Relaxed structures from a DFT study of phenol adsorbed on amorphous SiO2 with 4.1 OH per nm²

They can include metastable forms and reference structures, such as a clean host or a free molecule. Learned potentials proposed many of the starting structures, and made any amorphous part.

A slab (C6H18O61Si29), relaxed in r2SCAN+rVV10 with the first 34 atoms held:
114
Lattice="12.0481 0 0 -0.1842 12.0409 0 0 0 32" pbc="T T F"
H 6.495 8.504 5
H 1.397 2.37 5.221
H 5.891 4.253 5.189
H 11.44 11.547 5.236
O 0.269 11.591 5.618
O 0.771 2.226 5.933
O 8.161 3.645 6.092
H 10.633 4.226 6.212
Si 6.606 3.958 6.436
Si 6.571 8.685 6.449
Si 0.771 0.764 6.654
O 7.192 10.182 6.744
H 2.94 4.14 6.884
Si 9.444 3.98 7.027
O 5.941 2.668 7.147
O 7.549 7.546 7.092
O 5.076 8.57 7.086
O 2.237 0.405 7.21
O 6.488 5.182 7.481
O 9.145 0.083 7.704
O 11.695 0.874 7.784
O 9.067 5.368 7.81
O 3.884 10.753 7.875
O 9.703 2.679 7.951
Si 7.654 6.183 7.968
Si 7.948 10.878 8
Si 3.326 0.06 8.346
Si 10.2 1.178 8.301
Si 4.285 9.267 8.312
O 8.806 9.659 8.647
O 2.967 8.441 8.835
O 6.863 11.426 9.101
O 5.329 9.28 9.562
O 2.308 11.819 9.685
Si 3.018 4.299 8.328
O 3.008 5.894 8.466
O 4.47 1.165 8.662
Si 5.366 2.516 8.671
O 4.388 3.751 8.988
O 1.806 3.587 9.136
O 7.316 6.418 9.535
Si 2.84 7.022 9.579
O 6.524 2.613 9.82
O 10.356 1.103 9.903
Si 9.19 9.467 10.215
O 1.397 6.792 10.284
O 11.724 3.302 10.527
O 10.673 9.999 10.502
O 4.126 7.033 10.584
Si 1.294 3.323 10.652
O 8.995 7.955 10.712
Si 7.107 11.492 10.704
O 9.039 3.184 10.778
Si 10.458 2.382 10.901
Si 4.955 8.403 10.912
O 7.98 0.857 11.038
Si 7.612 2.428 11.015
Si 7.648 7.079 10.966
Si 2.003 0.285 11.133
O 8.171 10.355 11.107
O 1.923 1.913 11.188
O 0.333 11.775 11.374
O 6.402 7.999 11.49
O 1.695 4.578 11.621
O 5.864 11.341 11.729
Si 1.18 6.121 11.758
O 3.968 9.272 11.848
Si 11.424 10.568 11.811
O 7.927 6.045 12.168
O 2.762 11.642 12.271
O 10.754 1.848 12.393
O 11.726 6.122 12.383
O 0.211 9.31 12.373
O 7.142 2.742 12.532
O 1.967 7.199 12.702
O 10.374 11.23 12.886
Si 3.366 10.288 12.955
H 4.38 2.199 13.085
Si 10.33 0.713 13.448
H 5.338 4.467 13.367
Si 1.164 8.454 13.374
H 7.996 10.346 13.417
Si 5.962 11.272 13.38
C 3.837 2.954 13.64
Si 8.241 6.468 13.725
O 9.701 7.208 13.728
O 8.795 0.963 13.839
C 4.376 4.225 13.801
O 7.134 10.237 13.837
Si 7.414 1.855 13.897
Si 11.186 6.594 13.868
O 2.271 9.515 13.879
O 4.569 10.694 13.936
O 6.28 0.709 13.977
H 2.179 1.642 14.063
H 7.017 8.337 14.127
C 2.601 2.634 14.185
O 7.097 7.398 14.356
O 0.152 7.756 14.435
C 3.673 5.178 14.528
O 8.355 5.121 14.627
O 11.335 0.964 14.718
H 4.093 6.167 14.669
C 1.896 3.606 14.88
H 9.272 4.98 14.935
O 11.035 5.352 14.887
H 0.305 2.494 15.105
H 7.563 3.711 15.083
H 11.698 4.641 15.059
C 2.43 4.876 15.071
O 7.342 2.765 15.199
O 0.642 3.362 15.394
H 11.248 0.39 15.483
H 1.876 5.609 15.646

A slab (C6H18O61Si29), relaxed in r2SCAN+rVV10 with the first 34 atoms held:
114
Lattice="12.0481 0 0 -0.1842 12.0409 0 0 0 32" pbc="T T F"
H 6.495 8.504 5
H 1.397 2.37 5.221
H 5.891 4.253 5.189
H 11.44 11.547 5.236
O 0.269 11.591 5.618
O 0.771 2.226 5.933
O 8.161 3.645 6.092
H 10.633 4.226 6.212
Si 6.606 3.958 6.436
Si 6.571 8.685 6.449
Si 0.771 0.764 6.654
O 7.192 10.182 6.744
H 2.94 4.14 6.884
Si 9.444 3.98 7.027
O 5.941 2.668 7.147
O 7.549 7.546 7.092
O 5.076 8.57 7.086
O 2.237 0.405 7.21
O 6.488 5.182 7.481
O 9.145 0.083 7.704
O 11.695 0.874 7.784
O 9.067 5.368 7.81
O 3.884 10.753 7.875
O 9.703 2.679 7.951
Si 7.654 6.183 7.968
Si 7.948 10.878 8
Si 3.326 0.06 8.346
Si 10.2 1.178 8.301
Si 4.285 9.267 8.312
O 8.806 9.659 8.647
O 2.967 8.441 8.835
O 6.863 11.426 9.101
O 5.329 9.28 9.562
O 2.308 11.819 9.685
Si 3.014 4.296 8.329
O 3.036 5.892 8.454
O 4.471 1.16 8.657
Si 5.36 2.511 8.661
O 4.376 3.737 8.993
O 1.795 3.608 9.15
O 7.311 6.462 9.516
Si 2.862 7.019 9.565
O 6.533 2.613 9.78
O 10.34 1.095 9.903
O 1.408 6.787 10.247
Si 9.183 9.481 10.222
O 10.657 10.032 10.51
O 11.721 3.272 10.551
O 4.135 7.029 10.584
Si 1.288 3.319 10.664
O 9.009 7.968 10.743
Si 7.087 11.498 10.708
O 9.027 3.171 10.758
Si 10.439 2.362 10.921
Si 4.978 8.394 10.921
Si 7.592 2.44 10.994
Si 7.674 7.07 10.96
Si 1.999 0.294 11.133
O 7.945 0.865 11.064
O 8.146 10.352 11.109
O 1.962 1.931 11.213
O 0.31 11.832 11.356
O 6.416 7.954 11.515
O 1.678 4.586 11.635
Si 1.161 6.136 11.713
O 5.836 11.334 11.719
Si 11.394 10.636 11.814
O 3.986 9.26 11.856
O 7.989 5.91 12.022
O 11.692 6.173 12.295
O 2.737 11.618 12.265
O 10.719 1.825 12.407
O 0.22 9.391 12.367
O 7.034 2.811 12.467
O 1.921 7.203 12.691
Si 3.364 10.282 12.949
O 10.329 11.276 12.877
H 4.797 4.799 13.211
Si 1.133 8.485 13.349
H 7.921 10.283 13.358
Si 5.937 11.328 13.375
Si 10.234 0.736 13.495
Si 8.564 5.63 13.508
O 9.269 4.171 13.575
O 8.698 1.085 13.844
O 6.174 0.797 13.912
Si 7.31 1.954 13.852
Si 11.278 6.505 13.857
O 9.688 6.758 13.89
O 2.288 9.482 13.881
O 7.124 10.363 13.892
O 4.555 10.705 13.941
H 3.287 3.014 14.036
H 10.095 4.127 14.078
C 4.137 4.975 14.053
O 5.035 7.145 14.203
H 6.608 6.254 14.445
O 0.083 7.797 14.386
C 3.286 3.985 14.518
O 7.348 5.635 14.578
C 4.141 6.216 14.681
H 4.934 7.986 14.668
O 11.139 0.837 14.835
O 11.566 5.204 14.794
H 0.439 4.983 14.998
H 7.154 3.835 15.06
O 7.138 2.869 15.153
H 10.749 1.28 15.59
C 2.445 4.228 15.603
C 3.297 6.485 15.75
H 1.814 3.435 15.989
C 2.452 5.482 16.211
H 3.307 7.462 16.222
H 1.805 5.683 17.057

A slab (C6H18O61Si29), relaxed in r2SCAN+rVV10 with the first 34 atoms held:
114
Lattice="12.0481 0 0 -0.1842 12.0409 0 0 0 32" pbc="T T F"
H 6.495 8.504 5
H 1.397 2.37 5.221
H 5.891 4.253 5.189
H 11.44 11.547 5.236
O 0.269 11.591 5.618
O 0.771 2.226 5.933
O 8.161 3.645 6.092
H 10.633 4.226 6.212
Si 6.606 3.958 6.436
Si 6.571 8.685 6.449
Si 0.771 0.764 6.654
O 7.192 10.182 6.744
H 2.94 4.14 6.884
Si 9.444 3.98 7.027
O 5.941 2.668 7.147
O 7.549 7.546 7.092
O 5.076 8.57 7.086
O 2.237 0.405 7.21
O 6.488 5.182 7.481
O 9.145 0.083 7.704
O 11.695 0.874 7.784
O 9.067 5.368 7.81
O 3.884 10.753 7.875
O 9.703 2.679 7.951
Si 7.654 6.183 7.968
Si 7.948 10.878 8
Si 3.326 0.06 8.346
Si 10.2 1.178 8.301
Si 4.285 9.267 8.312
O 8.806 9.659 8.647
O 2.967 8.441 8.835
O 6.863 11.426 9.101
O 5.329 9.28 9.562
O 2.308 11.819 9.685
Si 3.007 4.29 8.333
O 2.993 5.886 8.473
O 4.472 1.165 8.662
Si 5.365 2.518 8.67
O 4.382 3.749 8.986
O 1.804 3.572 9.154
O 7.32 6.417 9.536
Si 2.846 7.023 9.578
O 6.527 2.631 9.813
O 10.361 1.097 9.899
Si 9.197 9.468 10.213
O 1.406 6.811 10.294
O 10.691 9.981 10.478
O 11.735 3.279 10.574
O 4.134 7.032 10.579
Si 1.305 3.311 10.679
O 8.999 7.957 10.713
Si 7.112 11.494 10.705
O 9.048 3.184 10.78
Si 10.456 2.364 10.911
Si 4.963 8.402 10.913
O 7.983 0.865 11.005
Si 7.615 2.433 11.004
Si 7.654 7.078 10.966
Si 2.013 0.284 11.14
O 8.186 10.364 11.106
O 1.951 1.914 11.228
O 0.334 11.782 11.36
O 6.411 8 11.489
O 1.712 4.583 11.626
O 5.878 11.353 11.743
Si 1.183 6.121 11.752
Si 11.46 10.541 11.779
O 3.981 9.263 11.859
O 7.934 6.046 12.17
O 11.717 6.151 12.345
O 0.285 9.292 12.306
O 2.757 11.619 12.269
O 10.713 1.791 12.396
O 7.151 2.726 12.528
O 1.98 7.154 12.739
O 10.407 11.16 12.874
Si 3.367 10.279 12.961
Si 10.288 0.63 13.42
Si 1.183 8.443 13.363
Si 5.947 11.289 13.396
H 7.979 10.363 13.482
Si 8.242 6.467 13.727
O 9.693 7.224 13.728
O 8.732 0.813 13.757
Si 11.181 6.614 13.833
Si 7.427 1.815 13.869
O 2.283 9.497 13.889
O 7.104 10.242 13.868
O 4.558 10.702 13.949
O 6.237 0.731 14
H 6.995 8.317 14.14
O 0.622 3.273 14.348
O 7.095 7.381 14.372
O 0.132 7.784 14.407
H 0.157 2.424 14.473
O 8.394 5.125 14.634
O 11.231 0.929 14.723
H 11.721 4.581 14.695
H 2.186 5.306 14.728
O 11.1 5.34 14.827
C 1.888 3.186 14.886
H 9.324 4.99 14.909
H 7.712 3.68 15.023
C 2.616 4.359 15.033
H 1.848 1.05 15.117
O 7.541 2.724 15.171
C 2.424 1.958 15.259
H 10.994 0.57 15.581
C 3.891 4.3 15.581
H 4.462 5.214 15.696
C 3.697 1.917 15.812
C 4.43 3.084 15.984
H 4.12 0.962 16.1
H 5.423 3.041 16.408

A slab (C6H18O61Si29), relaxed in r2SCAN+rVV10 with the first 34 atoms held:
114
Lattice="12.0481 0 0 -0.1842 12.0409 0 0 0 32" pbc="T T F"
H 6.495 8.504 5
H 1.397 2.37 5.221
H 5.891 4.253 5.189
H 11.44 11.547 5.236
O 0.269 11.591 5.618
O 0.771 2.226 5.933
O 8.161 3.645 6.092
H 10.633 4.226 6.212
Si 6.606 3.958 6.436
Si 6.571 8.685 6.449
Si 0.771 0.764 6.654
O 7.192 10.182 6.744
H 2.94 4.14 6.884
Si 9.444 3.98 7.027
O 5.941 2.668 7.147
O 7.549 7.546 7.092
O 5.076 8.57 7.086
O 2.237 0.405 7.21
O 6.488 5.182 7.481
O 9.145 0.083 7.704
O 11.695 0.874 7.784
O 9.067 5.368 7.81
O 3.884 10.753 7.875
O 9.703 2.679 7.951
Si 7.654 6.183 7.968
Si 7.948 10.878 8
Si 3.326 0.06 8.346
Si 10.2 1.178 8.301
Si 4.285 9.267 8.312
O 8.806 9.659 8.647
O 2.967 8.441 8.835
O 6.863 11.426 9.101
O 5.329 9.28 9.562
O 2.308 11.819 9.685
Si 3.015 4.295 8.329
O 3.017 5.891 8.456
O 4.472 1.164 8.66
Si 5.365 2.515 8.67
O 4.384 3.747 8.988
O 1.805 3.592 9.147
O 7.319 6.42 9.535
Si 2.846 7.019 9.568
O 6.523 2.623 9.819
O 10.345 1.093 9.902
Si 9.197 9.475 10.215
O 1.396 6.792 10.258
O 11.723 3.276 10.535
O 10.681 10.003 10.496
O 4.128 7.028 10.577
Si 1.292 3.317 10.663
O 8.996 7.963 10.719
Si 7.105 11.489 10.705
O 9.037 3.181 10.777
Si 10.45 2.366 10.91
Si 4.95 8.402 10.91
O 7.961 0.86 11.04
Si 7.607 2.433 11.015
Si 7.65 7.086 10.961
Si 2.013 0.288 11.141
O 8.178 10.361 11.104
O 1.946 1.92 11.207
O 0.338 11.786 11.376
O 6.396 7.99 11.493
O 1.669 4.587 11.624
Si 1.167 6.135 11.73
O 5.865 11.316 11.727
O 3.959 9.264 11.843
Si 11.428 10.577 11.809
O 7.937 6.046 12.165
O 11.7 6.169 12.329
O 2.776 11.639 12.27
O 10.727 1.836 12.401
O 0.22 9.315 12.358
O 7.135 2.754 12.532
O 1.956 7.196 12.686
O 10.371 11.223 12.882
H 4.393 2.698 13.043
Si 3.368 10.281 12.957
H 5.325 4.969 13.265
Si 1.173 8.461 13.363
Si 5.957 11.264 13.379
Si 10.319 0.704 13.47
H 8.021 10.412 13.489
C 3.905 3.412 13.696
Si 8.246 6.454 13.718
O 8.761 0.929 13.816
C 4.435 4.69 13.823
Si 11.199 6.612 13.829
O 9.697 7.192 13.767
O 7.142 10.241 13.85
Si 7.398 1.84 13.884
O 2.267 9.522 13.877
O 4.578 10.666 13.938
O 6.244 0.713 13.952
H 7.065 8.353 14.129
H 2.358 2.042 14.303
O 7.081 7.398 14.323
C 2.762 3.043 14.394
O 0.148 7.766 14.419
H 5.213 6.944 14.539
O 8.334 5.116 14.634
O 11.287 0.959 14.743
C 3.819 5.62 14.662
O 11.126 5.309 14.805
O 4.289 6.878 14.837
H 11.912 4.751 14.871
H 9.24 4.912 14.922
H 7.509 3.687 15.089
O 7.332 2.735 15.2
C 2.15 3.976 15.227
C 2.662 5.262 15.358
H 11.225 0.381 15.505
H 1.297 3.672 15.829
H 2.208 5.988 16.023
